Relaxed surfaces of SbPO2F6 (P-1)

Miller indices refer to the conventional cell with roughly a = 5.7 Å, b = 7.6 Å, c = 7.6 Å, alpha = 88.3°, beta = 76.2°, gamma = 83.4°. A slab's termination, or an adsorbate's site, needn't be the most stable one. Unless it was free, the lattice is the bulk crystal's, which may come from another functional.

A (101) slab (36 F, 12 O, 6 P and 6 Sb atoms), relaxed in r2SCAN+rVV10:
60
Lattice="7.2261 0 0 -0.2446 7.9796 0 0 0 27.6832" pbc="T T F"
F 3.5 6.696 7.148
F 0.824 7.18 7.146
F 2.545 2.118 7.284
F 1.708 4.707 7.812
Sb 2.089 6.462 8.339
F 5.102 2.178 8.485
P 2.013 1.697 8.635
O 0.515 1.798 8.56
F 5.785 5.391 8.626
O 2.603 0.368 9.025
O 5.715 7.739 9.208
F 2.561 2.72 9.607
P 6.317 6.417 9.603
F 3.225 5.919 9.718
O 0.59 6.334 9.683
Sb 6.219 1.647 9.881
F 6.586 3.4 10.417
F 5.791 5.991 10.953
F 0.244 0.93 11.09
F 4.798 1.411 11.062
F 4.093 4.092 11.887
F 1.426 4.584 11.859
F 2.827 7.498 12.003
F 2.29 2.112 12.542
Sb 2.673 3.863 13.069
F 5.402 7.551 13.225
O 0.815 7.132 13.289
F 6.353 2.772 13.356
P 2.315 7.067 13.357
O 2.937 5.751 13.748
O 6.261 5.123 13.935
F 3.089 0.122 14.328
P 6.883 3.807 14.326
O 1.157 3.742 14.395
F 3.795 3.323 14.458
Sb 6.524 7.011 14.615
F 7.153 0.782 15.141
F 6.371 3.376 15.68
F 0.546 6.29 15.825
F 5.104 6.782 15.796
F 4.644 1.483 16.621
F 1.972 1.965 16.593
F 3.407 4.883 16.73
F 2.611 7.474 17.266
Sb 3.223 1.247 17.802
O 1.381 4.54 18.001
F 5.973 4.955 17.965
F 6.882 0.174 18.076
P 2.881 4.457 18.08
O 3.483 3.134 18.475
O 6.839 2.527 18.658
P 0.203 1.198 19.048
O 1.701 1.096 19.123
F 3.413 5.483 19.057
F 4.34 0.716 19.198
Sb -0.117 4.412 19.344
F 0.263 6.167 19.871
F 6.897 0.777 20.399
F 1.148 3.694 20.537
F 5.698 4.178 20.535

A (111) slab (36 F, 12 O, 6 P and 6 Sb atoms), relaxed in r2SCAN+rVV10:
60
Lattice="7.9833 0 0 -2.4069 8.2397 0 0 0 26.6736" pbc="T T F"
F -0.295 7.671 7.115
F 2.879 7.188 7.636
F 4.56 4.423 7.756
O 5.225 7.444 8.142
F 2.057 4.115 8.741
O -0.774 5.574 8.68
F -0.61 3.162 8.766
P 3.877 7.237 8.776
Sb -0.874 7.587 8.876
F 1.315 1.19 9.04
F 4.029 2.221 9.231
Sb 3.791 4.058 9.435
F 5.891 0.228 9.562
P -0.969 4.387 9.579
F 0.86 7.559 9.577
O 3.696 6.06 9.693
O 5.659 4.195 10.208
F -1.645 7.266 10.565
F 0.038 4.415 10.709
F 3.201 3.892 11.197
F 7.392 1.746 11.266
F 2.579 1.188 11.812
F 1.921 6.616 11.951
O 4.936 1.492 12.278
O 4.499 7.872 12.831
P 3.596 1.262 12.93
F 4.757 5.471 12.935
F -0.586 6.342 12.95
Sb 6.809 1.639 13.034
F 6.602 3.484 13.178
F 1.357 4.463 13.495
Sb 1.15 6.308 13.639
F 0.561 1.605 13.724
F 3.202 2.476 13.738
P 4.362 6.685 13.744
O 3.46 0.075 13.843
O 3.023 6.455 14.395
F 6.037 1.331 14.722
F 5.38 6.759 14.862
F 0.567 6.201 15.408
F 4.757 4.055 15.476
F -0.062 3.532 15.964
F 1.62 0.681 16.109
O 2.3 3.752 16.466
O 4.263 1.887 16.981
F 7.098 0.388 17.097
P 0.944 3.56 17.095
F 2.068 7.719 17.111
Sb 4.168 3.889 17.239
F 3.93 5.726 17.443
F -1.34 6.757 17.634
Sb 0.849 0.36 17.798
P 4.082 0.71 17.897
F 5.902 3.832 17.933
F 0.586 4.785 17.907
O 0.75 2.373 17.994
O 2.734 0.503 18.532
F 3.398 3.524 18.918
F 5.079 0.759 19.037
F 0.27 0.276 19.559

A (103) slab (60 F, 20 O, 10 P and 10 Sb atoms), relaxed in r2SCAN+rVV10:
100
Lattice="7.2261 0 0 -1.3268 16.2192 0 0 0 29.5293" pbc="T T F"
F 0.325 14.932 7.175
F 3.424 0.755 7.772
F 0.732 1.131 7.998
F 4.409 15.049 8.154
Sb 0.675 16.092 8.585
F 0.654 9.978 9.537
F 1.799 14.881 9.458
O -0.838 15.241 9.633
P 4.888 15.295 9.568
F 2.096 3.489 9.838
F 2.482 12.007 9.957
O 5.544 0.329 10.056
O 2.231 1.05 10.221
F -0.211 12.448 10.224
F 4.384 14.09 10.334
F 4.816 10.172 10.523
O 0.086 2.406 10.632
P 1.587 2.332 10.668
F 4.667 2.755 10.73
Sb 1.062 11.216 10.864
Sb 5.778 1.564 11.639
F 1.05 5.181 11.846
F 2.191 10.036 11.775
P 5.289 10.458 11.933
O -0.436 10.45 11.997
F 2.098 2.611 12.067
F 2.925 7.171 12.171
F 1.151 14.931 12.16
F 7.026 0.32 12.296
O 4.586 11.702 12.399
O 1.359 12.483 12.414
F 4.35 0.725 12.49
F 0.258 7.664 12.54
F 4.813 9.256 12.723
F 5.29 5.502 12.896
O -0.832 13.737 12.865
P 0.671 13.72 12.923
F 6.104 2.769 13.031
F 3.76 14.159 13.054
Sb 1.535 6.425 13.156
F 2.683 5.236 14.025
Sb 4.878 12.968 13.956
F 1.764 0.438 14.219
O 0.072 5.69 14.341
P 5.795 5.697 14.309
F 1.154 13.945 14.34
F 1.706 10.156 14.47
F 6.124 11.715 14.605
F 3.576 2.464 14.679
O 1.922 7.708 14.671
F 0.91 2.914 14.924
O 5.111 6.921 14.858
F 3.458 12.165 14.85
F 5.328 4.474 15.059
F 5.88 0.685 15.189
O -0.265 8.94 15.188
P 1.239 8.933 15.22
F 5.27 14.191 15.31
F 4.35 9.394 15.504
Sb 2.155 1.662 15.573
Sb 5.499 8.205 16.373
F 3.273 0.471 16.475
F 0.93 11.86 16.499
P 6.363 0.909 16.606
F 1.744 9.128 16.633
O 0.64 0.893 16.664
F 2.22 5.373 16.806
F -0.451 6.965 16.99
F 2.683 13.905 17.039
O 5.674 2.146 17.115
O 2.447 2.927 17.131
F 0.007 14.31 17.233
F 4.108 7.458 17.359
F 4.556 15.917 17.37
O 0.244 4.18 17.533
F 4.935 12.019 17.462
P 1.744 4.172 17.597
F 5.984 9.448 17.684
F 4.842 4.593 17.754
Sb 1.255 13.065 17.89
Sb 5.971 3.413 18.665
F 2.367 11.874 18.8
O -0.278 12.223 18.898
P 5.447 12.298 18.861
F 2.218 4.457 19.006
F 2.65 0.54 19.195
F 0.019 2.182 19.305
O 4.803 13.58 19.308
O 1.489 14.301 19.474
F 4.551 2.623 19.573
F 4.937 11.14 19.691
O -0.681 15.608 19.896
F 6.379 4.652 19.992
P 0.818 15.554 19.961
F 3.907 15.968 20.071
Sb 5.032 14.757 20.944
F 1.298 15.8 21.376
F -0.924 13.498 21.532
F 3.609 13.875 21.758
F 5.382 15.917 22.354
